Relaxed surfaces of Pb4Hf12B6Bi3Tl2Hg (Pmm2)

Miller indices refer to the conventional cell with roughly a = 3.5 Å, b = 55.5 Å, c = 6.0 Å. A slab's termination, or an adsorbate's site, needn't be the most stable one. Unless it was free, the lattice is the bulk crystal's, which may come from another functional.

A (010) slab (24 B, 12 Bi, 48 Hf, 4 Hg, 16 Pb and 8 Tl atoms), relaxed in r2SCAN+rVV10 with the first 96 atoms held:
112
Lattice="3.4638 0 0 0 11.9889 0 0 0 67.8246" pbc="T T F"
Bi 1.732 0.997 13.242
Bi 0 3.994 13.242
Bi 1.732 6.991 13.242
Bi 0 9.989 13.242
Hf 1.732 2.995 15.691
Hf 0 5.993 15.691
Hf 1.732 8.99 15.691
Hf 0 11.987 15.691
B 0 1.997 16.941
B 1.732 4.994 16.94
B 0 7.991 16.941
B 1.732 10.988 16.94
Hf 1.732 0.998 18.167
Hf 0 3.995 18.167
Hf 1.732 6.992 18.167
Hf 0 9.99 18.167
Pb 0 0.001 20.61
Pb 1.732 2.997 20.607
Pb 0 5.995 20.61
Pb 1.732 8.991 20.607
Hf 1.732 1.002 23.043
Hf 0 3.992 23.039
Hf 1.732 6.996 23.043
Hf 0 9.987 23.039
B 0 1.994 24.284
B 1.732 4.998 24.274
B 0 7.988 24.284
B 1.732 10.992 24.274
Hf 1.732 3.008 25.506
Hf 0 5.982 25.507
Hf 1.732 9.002 25.506
Hf 0 11.976 25.507
Bi 1.732 1.005 27.916
Pb 0 3.988 27.917
Bi 1.732 7 27.916
Pb 0 9.982 27.917
Hf 1.732 3.007 30.327
Hf 0 5.982 30.326
Hf 1.732 9.002 30.327
Hf 0 11.976 30.326
B 0 1.994 31.549
B 0 7.988 31.549
B 1.732 4.998 31.559
B 1.732 10.992 31.559
Hf 1.732 1.002 32.788
Hf 0 3.992 32.792
Hf 1.732 6.996 32.788
Hf 0 9.986 32.792
Pb 0 0.001 35.226
Pb 1.732 2.996 35.226
Pb 0 5.995 35.226
Pb 1.732 8.991 35.226
Hf 1.732 1.002 37.664
Hf 0 3.992 37.661
Hf 1.732 6.996 37.664
Hf 0 9.986 37.661
B 0 1.994 38.904
B 1.732 4.998 38.893
B 0 7.988 38.904
B 1.732 10.992 38.893
Hf 1.732 3.007 40.126
Hf 0 5.982 40.126
Hf 1.732 9.002 40.126
Hf 0 11.976 40.126
Bi 1.732 1.005 42.536
Pb 0 3.988 42.536
Bi 1.732 7 42.536
Pb 0 9.982 42.536
Hf 1.732 3.008 44.947
Hf 0 5.982 44.946
Hf 1.732 9.002 44.947
Hf 0 11.976 44.946
B 0 1.994 46.168
B 1.732 4.998 46.178
B 0 7.988 46.168
B 1.732 10.992 46.178
Hf 1.732 1.002 47.41
Hf 0 3.992 47.414
Hf 1.732 6.996 47.41
Hf 0 9.987 47.414
Pb 0 0.001 49.843
Pb 1.732 2.997 49.845
Pb 0 5.995 49.843
Pb 1.732 8.991 49.845
Hf 1.732 0.998 52.285
Hf 0 3.995 52.286
Hf 1.732 6.992 52.285
Hf 0 9.99 52.286
B 0 1.997 53.512
B 1.732 4.994 53.512
B 0 7.991 53.512
B 1.732 10.988 53.512
Hf 1.732 2.995 54.761
Hf 0 5.993 54.761
Hf 1.732 8.99 54.761
Hf 0 11.987 54.761
Hg 3.447 0.122 7.42
Hg 1.715 3.119 7.42
Hg 3.447 6.116 7.42
Hg 1.715 9.113 7.42
Tl 3.449 2.072 10.194
Tl 1.718 5.07 10.194
Tl 3.449 8.067 10.194
Tl 1.718 11.064 10.194
Bi 1.731 0.996 57.182
Bi 3.463 3.994 57.182
Bi 1.731 6.991 57.182
Bi 3.463 9.988 57.182
Tl 1.752 0.945 60.41
Tl 0.02 3.942 60.41
Tl 1.752 6.939 60.41
Tl 0.02 9.937 60.41

A (011) slab (24 B, 12 Bi, 48 Hf, 4 Hg, 16 Pb and 8 Tl atoms), relaxed in r2SCAN+rVV10 with the first 78 atoms held:
112
Lattice="3.4638 0 0 0 55.7757 0 0 0 31.845" pbc="T T F"
Hf 1.732 12.221 11.738
Tl 1.732 30.504 11.777
Hf 0 38.6 11.897
Pb 0 0 12.052
B 0 18.394 12.071
B 1.732 44.78 12.238
Bi 1.732 7.376 12.265
Tl 1.732 25.274 12.342
Hf 0 50.903 12.565
Hf 1.732 2.531 12.785
B 0 11.093 12.858
Hf 1.732 19.744 12.93
B 1.732 37.488 13.022
Hf 0 46.111 13.083
Hf 1.732 53.46 13.309
Pb 1.732 14.856 13.46
B 0 3.87 13.638
Pb 0 41.244 13.623
Bi 0 22.286 13.66
Bi 1.732 48.616 13.836
Hf 1.732 9.987 13.997
Hg 1.732 28.104 14.049
Hf 0 36.354 14.149
Hf 0 17.39 14.19
Hf 1.732 43.77 14.357
B 0 52.334 14.429
Hf 1.732 5.195 14.515
Hf 0 12.546 14.711
Tl 0 30.824 14.758
Hf 1.732 38.923 14.877
Pb 1.732 0.322 15.03
B 1.732 18.717 15.051
Pb 0 7.696 15.231
B 0 45.111 15.21
Tl 0 25.598 15.323
Bi 1.732 34.026 15.405
Hf 1.732 51.227 15.568
Hf 0 2.849 15.759
B 1.732 11.426 15.843
Hf 0 20.066 15.91
B 0 37.81 16.002
Hf 1.732 46.435 16.086
Hf 0 53.785 16.282
Pb 0 15.176 16.441
B 1.732 4.183 16.626
Bi 1.732 22.608 16.64
Pb 1.732 41.564 16.602
Pb 0 48.937 16.802
Hf 0 10.306 16.954
Hg 0 28.426 17.03
Hf 1.732 36.676 17.129
Hf 1.732 17.712 17.17
Hf 0 44.088 17.33
B 1.732 52.667 17.414
Hf 0 5.515 17.472
Hf 1.732 12.865 17.698
Tl 1.732 31.148 17.737
Hf 0 39.244 17.857
Pb 0 0.644 18.012
B 0 19.039 18.031
Bi 1.732 8.02 18.225
B 1.732 45.424 18.197
Tl 1.732 25.918 18.302
Bi 0 34.348 18.385
Hf 0 51.547 18.525
Hf 1.732 3.176 18.745
B 0 11.737 18.817
Hf 1.732 20.388 18.89
B 1.732 38.132 18.981
Hf 0 46.755 19.043
Hf 1.732 54.104 19.269
B 0 4.515 19.598
Bi 0 22.931 19.62
Pb 0 41.888 19.583
Bi 1.732 49.26 19.796
Hf 1.732 10.632 19.957
Hg 1.732 28.748 20.008
Hf 0 36.998 20.109
Pb 1.732 14.205 7.572
Hf 0 16.707 8.385
Hf 0 11.956 8.912
B 1.732 18.042 9.056
Pb 1.732 55.467 9.106
B 1.732 10.774 9.851
Hf 0 2.185 9.956
Hf 0 19.412 10.014
Pb 0 14.541 10.522
Bi 1.732 21.944 10.538
Hf 0 53.21 10.458
B 1.732 3.536 10.628
Pb 1.732 40.928 10.666
Hf 0 9.68 11.059
Hf 1.732 17.08 11.214
Hg 0 27.847 11.367
B 1.732 52.022 11.394
Hf 0 43.419 11.538
Hf 0 4.866 11.577
Hf 1.732 5.888 20.306
Hf 1.732 44.427 20.261
B 0 52.964 20.452
Tl 0 31.677 20.66
Hf 1.732 39.592 20.743
Tl 0 25.911 21.168
B 0 45.78 21.212
Pb 0 8.353 21.328
Hf 1.732 51.776 21.4
Bi 1.732 34.654 21.561
B 0 38.507 21.924
Hf 1.732 47.133 21.895
Hf 1.732 37.388 22.938
Pb 0 49.589 22.891
Bi 0 35.318 24.425

A (010) slab (12 B, 6 Bi, 24 Hf, 2 Hg, 8 Pb and 4 Tl atoms), relaxed in r2SCAN+rVV10 with the first 46 atoms held:
56
Lattice="3.4638 0 0 0 5.9945 0 0 0 67.3409" pbc="T T F"
Hf 1.732 0.998 12.425
Hf 0 3.995 12.425
Pb 0 0.001 14.868
Pb 1.732 2.997 14.865
Hf 1.732 1.002 17.301
Hf 0 3.992 17.297
B 0 1.994 18.542
B 1.732 4.998 18.532
Hf 1.732 3.008 19.764
Hf 0 5.982 19.765
Bi 1.732 1.005 22.174
Pb 0 3.988 22.175
Hf 1.732 3.007 24.585
Hf 0 5.982 24.584
B 0 1.994 25.807
B 1.732 4.998 25.817
Hf 1.732 1.002 27.046
Hf 0 3.992 27.05
Pb 0 0.001 29.484
Pb 1.732 2.996 29.484
Hf 1.732 1.002 31.922
Hf 0 3.992 31.919
B 0 1.994 33.162
B 1.732 4.998 33.151
Hf 1.732 3.007 34.384
Hf 0 5.982 34.384
Bi 1.732 1.005 36.794
Pb 0 3.988 36.794
Hf 1.732 3.008 39.205
Hf 0 5.982 39.204
B 0 1.994 40.426
B 1.732 4.998 40.436
Hf 1.732 1.002 41.668
Hf 0 3.992 41.672
Pb 0 0.001 44.101
Pb 1.732 2.997 44.103
Hf 1.732 0.998 46.543
Hf 0 3.995 46.544
B 0 1.997 47.77
B 1.732 4.994 47.77
Hf 1.732 2.995 49.019
Hf 0 5.993 49.019
Bi 1.732 0.997 51.468
Bi 0 3.994 51.469
Tl 0 0.009 54.583
Tl 1.732 3.006 54.58
Bi 1.732 0.992 7.452
Bi 0 3.987 7.452
Hf 1.732 2.995 9.942
Hf 0 5.993 9.942
B 0 1.996 11.209
B 1.732 4.994 11.209
Hg 0 2.003 57.253
Hg 1.732 5.004 57.256
Tl 0 0.002 59.875
Tl 1.732 2.998 59.865

A (110) slab (36 B, 18 Bi, 72 Hf, 6 Hg, 24 Pb and 12 Tl atoms), relaxed in r2SCAN+rVV10 with the first 70 atoms held:
168
Lattice="5.9945 0 0 0 55.5607 0 0 0 26.3838" pbc="T T F"
Hf 5.993 35.848 11.11
Hf 3.008 9.594 11.205
B 1.997 37.095 11.188
B 4.998 10.823 11.282
Hf 3.995 38.319 11.264
Hf 1.002 12.052 11.359
Pb 0.001 40.757 11.416
Pb 2.997 14.482 11.51
Hf 3.992 43.181 11.568
B 1.994 44.424 11.645
Hf 0.998 16.918 11.663
B 4.994 18.142 11.739
Hf 5.982 45.644 11.722
Hf 2.995 19.389 11.817
Pb 3.988 48.05 11.872
Bi 0.997 21.833 11.97
Hf 5.982 50.454 12.022
B 1.994 51.674 12.098
Tl 3.006 24.939 12.164
Hf 3.992 52.915 12.176
Hg 5.006 27.564 12.328
Pb 0.001 55.345 12.328
Hf 3.992 2.214 12.479
Tl 3.006 30.19 12.492
B 1.994 3.454 12.557
Hf 5.982 4.675 12.633
Bi 0.997 33.295 12.686
Pb 3.988 7.079 12.783
Hf 2.995 35.74 12.838
Hf 5.982 9.485 12.934
B 4.994 36.986 12.916
B 1.994 10.705 13.01
Hf 0.998 38.211 12.993
Hf 3.992 11.948 13.087
Pb 2.997 40.646 13.145
Pb 0.001 14.372 13.239
Hf 1.002 43.077 13.297
Hf 3.995 16.81 13.391
B 4.998 44.306 13.373
B 1.997 18.034 13.468
Hf 5.993 19.281 13.545
Hf 3.008 45.535 13.45
Bi 1.005 47.941 13.6
Bi 3.994 21.726 13.698
Hf 3.007 50.347 13.751
B 4.998 51.577 13.828
Tl 0.009 24.834 13.892
Hf 1.002 52.804 13.904
Hg 2.011 27.456 14.056
Pb 2.996 55.237 14.056
Hf 1.002 2.109 14.208
Tl 0.009 30.079 14.22
B 4.998 3.336 14.285
Hf 3.007 4.566 14.362
Bi 3.994 33.187 14.414
Bi 1.005 6.972 14.512
Hf 5.993 35.632 14.567
B 1.997 36.879 14.645
Hf 3.008 9.378 14.662
B 4.998 10.607 14.739
Hf 3.995 38.103 14.721
Hf 1.002 11.836 14.816
Pb 0.001 40.541 14.873
Pb 2.997 14.266 14.968
Hf 3.992 42.965 15.025
Hf 0.998 16.702 15.12
B 1.994 44.208 15.103
B 4.994 17.926 15.196
Hf 5.982 45.428 15.179
Hf 2.995 19.173 15.274
Bi 4.191 33.57 7.665
B 1.994 37.3 7.779
Hf 0.067 36.026 7.854
Hf 3.906 38.537 8.016
Pb 5.76 40.954 8.092
B 2.001 44.625 8.232
Hf 3.901 43.341 8.321
Hf 0.062 45.835 8.423
Pb 4.214 48.259 8.451
Hf 0.061 50.668 8.73
B 2 51.895 8.684
Tl 3.106 24.798 8.895
Tl 3.077 30.632 8.945
Hf 3.901 53.156 8.933
Bi 1.047 33.471 9.04
Pb 5.765 55.552 9.009
B 2 3.662 9.142
Hg 4.566 27.721 9.148
Hf 3.901 2.379 9.231
Hf 0.063 4.876 9.344
Hf 2.957 35.936 9.35
Pb 4.213 7.303 9.374
B 4.983 37.183 9.426
Hf 1.007 38.438 9.508
B 2.005 10.932 9.619
Pb 2.925 40.856 9.589
Hf 0.062 9.708 9.653
Hf 1.02 43.277 9.812
Hf 3.904 12.192 9.868
Pb 5.791 14.583 9.938
B 4.997 44.517 9.881
Bi 1.119 48.172 9.86
Hf 2.993 45.768 9.961
B 1.999 18.253 10.082
Hf 3.907 16.983 10.16
Hf 0.078 19.509 10.322
Hf 2.991 50.546 10.257
B 4.995 51.799 10.337
Bi 4.172 21.932 10.392
Tl 0.078 25.032 10.398
Hf 1.018 53.036 10.419
Pb 2.922 55.459 10.506
Hf 1.018 2.313 10.721
Hg 1.91 27.656 10.729
B 4.995 3.55 10.794
Bi 1.13 7.214 10.77
Tl 0.069 30.269 10.757
Bi 4.068 33.367 10.849
Hf 2.992 4.803 10.871
Bi 1.068 21.652 15.536
Pb 4.01 47.811 15.462
Hf 5.988 50.172 15.533
Tl 3.066 24.748 15.626
B 1.996 51.438 15.597
Hg 4.906 27.364 15.656
Hf 4.016 52.696 15.67
Pb 5.911 55.122 15.876
Hf 4.016 1.994 15.972
Tl 3.075 29.989 15.987
Bi 1.175 33.089 15.991
B 1.996 3.251 16.058
Hf 3.076 35.513 16.063
Hf 5.988 4.518 16.154
Hf 0.909 38.038 16.223
B 4.996 36.768 16.302
Pb 3.989 6.856 16.37
Hf 5.988 9.204 16.445
Pb 2.789 40.44 16.443
B 1.997 10.472 16.51
Hf 0.901 42.843 16.518
Hf 4.018 11.73 16.578
Hf 3.062 45.334 16.731
Pb 5.918 14.152 16.793
B 4.995 44.093 16.759
Hf 4.005 16.579 16.874
B 1.987 17.835 16.958
Hf 5.955 19.081 17.036
Hf 3.07 50.111 17.045
Hg 1.568 27.297 17.234
B 5.003 51.336 17.236
Hf 0.904 52.618 17.151
Bi 4.044 21.544 17.346
Bi 1.298 47.693 17.286
Tl 0.078 24.385 17.441
Pb 2.756 55.03 17.36
Hf 0.903 1.887 17.452
Tl 0.11 30.222 17.49
B 5.004 3.148 17.695
Hf 3.068 4.381 17.667
Hf 3.069 9.151 17.967
B 5.003 10.369 18.144
Hf 0.903 11.65 18.065
Bi 1.302 6.741 18.225
Pb 2.758 14.055 18.284
Hf 0.908 16.476 18.364
Hf 3.065 18.988 18.532
B 4.993 17.714 18.605
Bi 1.194 21.446 18.719

A (021) slab (24 B, 12 Bi, 48 Hf, 4 Hg, 16 Pb and 8 Tl atoms), relaxed in r2SCAN+rVV10 with the first 41 atoms held:
112
Lattice="3.4638 0 0 0 56.7338 0 0 0 26.5938" pbc="T T F"
Hf 0 0.689 11.127
Tl 1.732 23.898 11.233
Hf 1.732 42.503 11.293
Hf 0 8.231 11.532
B 0 17.028 11.686
Hf 1.732 50.047 11.714
B 1.732 2.107 11.849
Hf 0 35.106 11.865
Hf 1.732 10.854 12.003
B 0 43.927 12
Hf 0 52.665 12.155
Hf 1.732 37.737 12.319
Hf 1.732 18.46 12.398
Hf 0 3.52 12.55
Hg 1.732 26.891 12.632
Hf 1.732 45.335 12.733
Bi 0 21.065 12.856
Bi 1.732 6.091 13.036
Tl 0 29.671 13.052
B 0 9.849 13.235
Pb 0 47.899 13.181
Pb 1.732 13.655 13.438
Bi 1.732 32.923 13.359
B 1.732 51.672 13.399
B 0 36.749 13.555
Pb 0 55.467 13.599
Pb 1.732 40.545 13.757
Hf 0 16.252 13.898
Hf 1.732 1.328 14.062
Tl 0 24.533 14.162
Hf 0 43.132 14.217
Hf 1.732 8.87 14.484
B 1.732 17.661 14.615
Hf 0 50.675 14.621
B 0 2.749 14.77
Hf 1.732 35.74 14.795
Hf 0 11.489 14.925
B 1.732 44.552 14.939
Hf 1.732 53.296 15.093
Hf 0 38.37 15.249
Hf 0 19.093 15.327
Pb 1.732 12.371 7.641
B 1.732 50.213 7.779
Bi 1.732 31.398 7.85
Pb 0 54.288 7.876
B 0 35.258 8.043
Pb 1.732 39.361 8.044
Hf 0 14.915 8.199
Hf 1.732 0.09 8.381
Tl 0 22.786 8.437
Hf 0 41.89 8.54
Hf 1.732 7.683 8.731
B 1.732 16.316 8.709
Hf 0 49.346 8.832
B 0 1.486 8.893
Hf 1.732 34.325 9.037
B 1.732 43.298 9.042
Hf 0 10.204 9.087
Hf 1.732 52.013 9.186
Hf 0 37.086 9.359
Hf 0 17.764 9.498
Hf 1.732 2.905 9.697
Bi 1.732 20.261 9.695
Pb 0 5.438 9.822
Hg 0 26.225 9.804
Hf 0 44.703 9.846
Tl 1.732 28.946 9.98
Bi 1.732 47.206 10.097
B 1.732 9.236 10.317
Bi 0 32.114 10.499
B 0 51.034 10.465
Pb 0 12.982 10.552
B 1.732 36.108 10.638
Pb 1.732 54.813 10.706
Pb 0 39.89 10.874
Hf 1.732 15.62 10.97
Hf 1.732 4.137 15.506
Hg 0 27.454 15.458
Hf 0 45.962 15.632
Bi 1.732 21.75 15.748
Tl 1.732 30.692 15.801
Pb 0 6.764 15.983
Bi 1.732 48.609 16.144
B 1.732 10.465 16.164
B 0 52.276 16.32
Pb 0 14.361 16.475
B 1.732 37.385 16.463
Bi 0 33.794 16.706
Pb 1.732 56.116 16.682
Hf 1.732 16.908 16.786
Pb 0 41.242 16.823
Hf 0 1.941 16.923
Hf 1.732 43.811 17.107
Hf 0 9.51 17.46
B 0 18.34 17.549
Tl 1.732 24.72 17.476
Hf 1.732 51.354 17.595
B 1.732 3.372 17.739
Hf 0 36.542 17.733
Hf 1.732 12.196 17.755
B 0 45.252 17.897
Hf 0 53.874 17.86
Hg 1.732 28.181 18.042
Hf 1.732 39.009 17.987
Hf 1.732 19.765 18.069
Hf 0 4.781 18.251
Hf 1.732 46.666 18.419
Tl 0 31.219 18.701
B 0 11.343 18.81
Bi 1.732 7.274 18.967
Bi 0 22.146 18.986
Pb 0 49.199 19.158

A (021) slab (24 B, 12 Bi, 48 Hf, 4 Hg, 16 Pb and 8 Tl atoms), relaxed in r2SCAN+rVV10 with the first 41 atoms held:
112
Lattice="3.4638 0 0 0 56.7338 0 0 0 26.5982" pbc="T T F"
Hf 1.732 1.328 11.132
Tl 0 24.533 11.233
Hf 0 43.132 11.287
Hf 1.732 8.87 11.554
B 1.732 17.661 11.685
Hf 0 50.675 11.691
B 0 2.749 11.84
Hf 1.732 35.74 11.865
Hf 0 11.489 11.995
B 1.732 44.552 12.009
Hf 1.732 53.296 12.163
Hf 0 38.37 12.319
Hf 0 19.093 12.398
Hf 1.732 4.158 12.572
Hg 0 27.525 12.634
Hf 0 45.964 12.71
Bi 1.732 21.698 12.856
Pb 0 6.72 13.022
Tl 1.732 30.306 13.05
B 1.732 10.494 13.239
Bi 1.732 48.534 13.196
Pb 0 14.286 13.439
Bi 0 33.557 13.359
B 0 52.294 13.394
B 1.732 37.383 13.554
Pb 1.732 56.1 13.597
Pb 0 41.181 13.758
Hf 1.732 16.885 13.898
Hf 0 1.956 14.056
Tl 1.732 25.164 14.162
Hf 1.732 43.77 14.222
Hf 0 9.498 14.461
B 0 18.295 14.615
Hf 1.732 51.313 14.643
B 1.732 3.374 14.778
Hf 0 36.373 14.795
Hf 1.732 12.12 14.932
B 0 45.194 14.929
Hf 0 53.931 15.085
Hf 1.732 39.004 15.249
Hf 1.732 19.727 15.327
Pb 0 12.995 7.641
B 0 50.85 7.795
Bi 0 32.028 7.854
Pb 1.732 54.935 7.876
B 1.732 35.889 8.042
Pb 0 39.994 8.05
Hf 1.732 15.544 8.205
Hf 0 0.725 8.381
Tl 1.732 23.419 8.437
Hf 1.732 42.526 8.539
Hf 0 8.325 8.716
B 0 16.946 8.709
Hf 1.732 50.004 8.844
B 1.732 2.131 8.887
Hf 0 34.957 9.036
B 0 43.926 9.047
Hf 1.732 10.827 9.084
Hf 0 52.662 9.188
Hf 1.732 37.717 9.359
Hf 1.732 18.395 9.496
Hf 0 3.531 9.69
Bi 0 20.893 9.695
Bi 1.732 6.083 9.848
Hg 1.732 26.856 9.804
Hf 1.732 45.342 9.853
Tl 0 29.575 9.981
Pb 0 47.83 10.031
B 0 9.855 10.314
Bi 1.732 32.747 10.501
B 1.732 51.69 10.478
Pb 1.732 13.615 10.554
B 0 36.741 10.638
Pb 0 55.451 10.709
Pb 1.732 40.522 10.877
Hf 0 16.253 10.971
Hf 0 4.769 15.483
Hg 1.732 28.087 15.461
Bi 0 22.384 15.746
Hf 1.732 46.596 15.66
Tl 0 31.32 15.801
Bi 1.732 7.396 16.011
Pb 0 49.238 16.128
B 0 11.096 16.162
B 1.732 52.909 16.324
Pb 1.732 15 16.47
B 0 38.019 16.463
Pb 0 0.017 16.688
Bi 1.732 34.428 16.705
Hf 0 17.542 16.787
Pb 1.732 41.873 16.824
Hf 1.732 2.578 16.924
Hf 0 44.43 17.101
Hf 1.732 10.167 17.488
B 1.732 18.975 17.548
Tl 0 25.361 17.47
Hf 0 51.97 17.576
B 0 4.007 17.733
Hf 0 12.84 17.747
Hf 1.732 37.176 17.733
B 1.732 45.872 17.905
Hf 1.732 54.511 17.856
Hg 0 28.811 18.048
Hf 0 39.644 17.986
Hf 0 20.401 18.067
Hf 1.732 5.41 18.263
Hf 0 47.285 18.415
Tl 1.732 31.85 18.694
B 1.732 12.015 18.819
Pb 0 7.935 18.954
Bi 1.732 22.786 18.979
Bi 1.732 49.795 19.161

A (100) slab (36 B, 18 Bi, 72 Hf, 6 Hg, 24 Pb and 12 Tl atoms), relaxed in r2SCAN+rVV10 with the first 56 atoms held:
168
Lattice="5.9945 0 0 0 55.4526 0 0 0 23.6595" pbc="T T F"
Pb 0.001 0 10.964
Hf 3.992 2.434 10.964
B 1.994 3.677 10.964
Hf 5.982 4.9 10.964
Pb 3.988 7.309 10.964
Hf 5.982 9.72 10.964
B 1.994 10.942 10.964
Hf 3.992 12.187 10.964
Pb 0.001 14.616 10.964
Hf 3.995 17.059 10.964
B 1.997 18.286 10.964
Hf 5.993 19.535 10.964
Bi 3.994 21.984 10.964
Tl 0.009 25.098 10.964
Hg 2.011 27.726 10.964
Tl 0.009 30.354 10.964
Bi 3.994 33.468 10.964
Hf 5.993 35.918 10.964
B 1.997 37.167 10.964
Hf 3.995 38.393 10.964
Pb 0.001 40.836 10.964
Hf 3.992 43.265 10.964
B 1.994 44.511 10.964
Hf 5.982 45.733 10.964
Pb 3.988 48.143 10.964
Hf 5.982 50.552 10.964
B 1.994 51.775 10.964
Hf 3.992 53.018 10.964
Pb 2.996 0 12.696
Hf 1.002 2.438 12.696
B 4.998 3.667 12.696
Hf 3.007 4.9 12.696
Bi 1.005 7.31 12.696
Hf 3.008 9.72 12.696
B 4.998 10.952 12.696
Hf 1.002 12.184 12.696
Pb 2.997 14.619 12.696
Hf 0.998 17.059 12.696
B 4.994 18.286 12.696
Hf 2.995 19.535 12.696
Bi 0.997 21.984 12.696
Tl 3.006 25.096 12.696
Hg 5.006 27.726 12.696
Tl 3.006 30.357 12.696
Bi 0.997 33.469 12.696
Hf 2.995 35.918 12.696
B 4.994 37.167 12.696
Hf 0.998 38.393 12.696
Pb 2.997 40.834 12.696
Hf 1.002 43.269 12.696
B 4.998 44.5 12.696
Hf 3.008 45.732 12.696
Bi 1.005 48.143 12.696
Hf 3.007 50.553 12.696
B 4.998 51.785 12.696
Hf 1.002 53.015 12.696
B 2 3.67 7.542
Pb 4.212 7.312 7.535
B 2 10.953 7.542
B 1.996 18.302 7.549
Tl 0.017 24.948 7.54
Tl 0.017 30.505 7.54
B 1.996 37.151 7.549
B 2 44.5 7.542
Pb 4.212 48.141 7.535
B 2 51.782 7.542
Pb 5.764 0 7.639
Pb 5.763 14.628 7.642
Pb 5.763 40.825 7.642
Hf 3.9 2.396 7.712
Hf 0.06 4.892 7.664
Hf 0.061 9.733 7.661
Hf 3.9 12.229 7.715
Hf 3.905 17.047 7.707
Hf 0.067 19.56 7.699
Bi 4.188 22.017 7.705
Hg 1.734 27.726 7.688
Bi 4.188 33.435 7.705
Hf 0.067 35.893 7.699
Hf 3.905 38.406 7.707
Hf 3.9 43.223 7.715
Hf 0.061 45.719 7.661
Hf 0.06 50.561 7.664
Hf 3.9 53.057 7.712
Bi 1.119 7.312 8.943
Bi 1.119 48.141 8.943
Pb 2.921 0 9.14
Pb 2.921 14.632 9.13
Bi 1.059 22.017 9.097
Bi 1.059 33.435 9.097
Pb 2.921 40.82 9.13
Hf 1.018 2.424 9.203
B 4.994 3.663 9.198
Hf 2.991 4.918 9.196
Hf 2.993 9.705 9.195
B 4.997 10.959 9.198
Hf 1.02 12.2 9.203
Hf 1.01 17.053 9.2
B 4.986 18.307 9.199
Hf 2.966 19.555 9.209
Hg 4.968 27.726 9.232
Hf 2.966 35.898 9.209
B 4.986 37.145 9.199
Hf 1.01 38.4 9.2
Hf 1.02 43.253 9.203
B 4.997 44.494 9.198
Hf 2.993 45.748 9.195
Hf 2.991 50.534 9.196
B 4.994 51.789 9.198
Hf 1.018 53.029 9.203
Tl 3.057 25.087 9.263
Tl 3.057 30.365 9.263
Tl 0.058 25.086 14.397
Hg 1.966 27.726 14.424
Tl 0.058 30.367 14.397
Pb 5.911 0 14.517
Hf 4.016 2.433 14.463
B 1.996 3.693 14.47
Hf 5.988 4.964 14.488
Hf 5.989 9.657 14.487
B 1.997 10.927 14.47
Hf 4.017 12.187 14.463
Pb 5.914 14.619 14.528
Hf 4.008 17.049 14.458
B 1.99 18.305 14.461
Hf 5.964 19.552 14.452
Hf 5.964 35.901 14.452
B 1.99 37.148 14.461
Hf 4.008 38.404 14.458
Pb 5.914 40.833 14.528
Hf 4.017 43.266 14.463
B 1.997 44.525 14.47
Hf 5.989 45.796 14.487
Hf 5.988 50.489 14.488
B 1.996 51.759 14.47
Hf 4.016 53.019 14.463
Pb 3.988 7.31 14.557
Bi 4.056 22.012 14.565
Bi 4.056 33.44 14.565
Pb 3.988 48.143 14.557
Hf 0.903 2.418 15.947
Hf 0.903 12.2 15.948
Hf 0.906 17.039 15.948
Hf 0.906 38.413 15.948
Hf 0.903 43.253 15.948
Hf 0.903 53.034 15.947
Pb 2.757 0 16.006
Hf 3.068 4.921 16.006
Hf 3.068 9.699 16.006
Pb 2.76 14.616 16.01
Hf 3.065 19.554 15.964
Bi 1.192 22.013 15.955
Hg 4.725 27.726 15.969
Bi 1.192 33.44 15.955
Hf 3.065 35.899 15.964
Pb 2.76 40.836 16.01
Hf 3.068 45.754 16.006
Hf 3.068 50.532 16.006
B 5.004 3.692 16.111
B 5.003 10.925 16.111
B 4.995 18.296 16.111
Tl 3.011 24.944 16.119
Tl 3.011 30.509 16.119
B 4.995 37.157 16.111
B 5.003 44.527 16.111
B 5.004 51.76 16.111
Bi 1.303 7.31 16.419
Bi 1.303 48.143 16.419
